Relaxed surfaces of FeAl3Si2 (Pbcn)

Miller indices refer to the conventional cell with roughly a = 6.0 Å, b = 6.0 Å, c = 9.4 Å. A slab's termination, or an adsorbate's site, needn't be the most stable one. Unless it was free, the lattice is the bulk crystal's, which may come from another functional.

A (001) slab (12 Al, 4 Fe and 8 Si atoms), relaxed in RPBE with the first 14 atoms held:
24
Lattice="6.0989 0 0 0 6.0957 0 0 0 22.3984" pbc="T T F"
Al 6.031 0.94 5.611
Al 2.981 2.107 5.611
Al 5.253 3.95 7.079
Al 2.203 5.194 7.079
Si 4.108 0.864 7.467
Si 1.059 2.184 7.467
Fe 0.081 0 8.207
Fe 3.13 3.048 8.207
Si 1.058 4.045 9.11
Si 4.107 5.098 9.11
Al 2.252 0.844 9.304
Al 5.301 2.204 9.304
Al 0 0 10.595
Al 3.049 3.048 10.595
Al 0.814 3.871 11.864
Al 3.863 5.273 11.864
Si 2 1.014 12.029
Si 5.049 2.034 12.029
Fe 2.969 3.08 12.933
Fe 6.019 6.064 12.933
Si 5.057 3.97 13.73
Si 2.008 5.174 13.73
Al 3.882 0.941 14.023
Al 0.833 2.107 14.023

A (001) slab (12 Al, 4 Fe and 8 Si atoms), relaxed in RPBE with the first 14 atoms held:
24
Lattice="6.0989 0 0 0 6.0957 0 0 0 22.3984" pbc="T T F"
Al 3.874 0.942 5.872
Al 0.824 2.106 5.872
Si 5.047 3.964 6.154
Si 1.997 5.18 6.154
Fe 2.958 3.079 6.96
Fe 6.008 6.065 6.96
Si 1.994 1.013 7.864
Si 5.043 2.034 7.864
Al 0.797 3.892 8.013
Al 3.847 5.252 8.013
Al 0 0 9.304
Al 3.049 3.048 9.304
Al 2.252 0.844 10.595
Al 5.301 2.204 10.595
Si 1.073 4.104 10.773
Si 4.123 5.039 10.773
Fe 0.104 0.019 11.73
Fe 3.153 3.029 11.73
Si 4.114 0.836 12.4
Si 1.065 2.212 12.4
Al 5.266 3.955 12.839
Al 2.217 5.188 12.839
Al 5.983 1.109 14.301
Al 2.934 1.938 14.301

A (001) slab with N added as an adsorbate (12 Al, 4 Fe, 1 N and 8 Si atoms), relaxed in RPBE with the first 14 atoms held:
25
Lattice="0 6.0957 0 -6.0989 0 0 0 0 22.3984" pbc="T T F"
Al -2.225 0.942 5.872
Al -5.275 2.106 5.872
Si -1.052 3.964 6.154
Si -4.101 5.18 6.154
Fe -3.141 3.079 6.96
Fe -0.091 6.065 6.96
Si -4.105 1.013 7.864
Si -1.056 2.034 7.864
Al -5.301 3.892 8.013
Al -2.252 5.252 8.013
Al 0 0 9.304
Al -3.049 3.048 9.304
Al -3.847 0.844 10.595
Al -0.797 2.204 10.595
Si -5.017 4.085 10.744
Si -1.942 5.021 10.799
Fe -6.013 0.03 11.669
Fe -2.946 3.049 11.747
Si -2.067 0.831 12.363
Si -5 2.155 12.471
Al -0.812 3.881 12.95
Al -3.993 5.107 12.95
N -5.769 5.203 13.691
Al -0.23 0.839 14.163
Al -2.996 2.096 14.332

A (001) slab (12 Al, 4 Fe and 8 Si atoms), relaxed in RPBE with the first 14 atoms held:
24
Lattice="0 6.0957 0 -6.0989 0 0 0 0 22.3984" pbc="T T F"
Al -2.225 0.942 5.872
Al -5.275 2.106 5.872
Si -1.052 3.964 6.154
Si -4.101 5.18 6.154
Fe -3.141 3.079 6.96
Fe -0.091 6.065 6.96
Si -4.105 1.013 7.864
Si -1.056 2.034 7.864
Al -5.301 3.892 8.013
Al -2.252 5.252 8.013
Al 0 0 9.304
Al -3.049 3.048 9.304
Al -3.847 0.844 10.595
Al -0.797 2.204 10.595
Si -5.053 4.06 10.777
Si -1.981 5.036 10.768
Fe -6.006 0.002 11.685
Fe -2.956 2.992 11.718
Si -1.967 0.895 12.372
Si -5.043 2.16 12.542
Al -0.839 3.925 12.844
Al -3.847 5.078 12.806
Al -0.065 0.434 14.209
Al -3.286 1.182 14.471
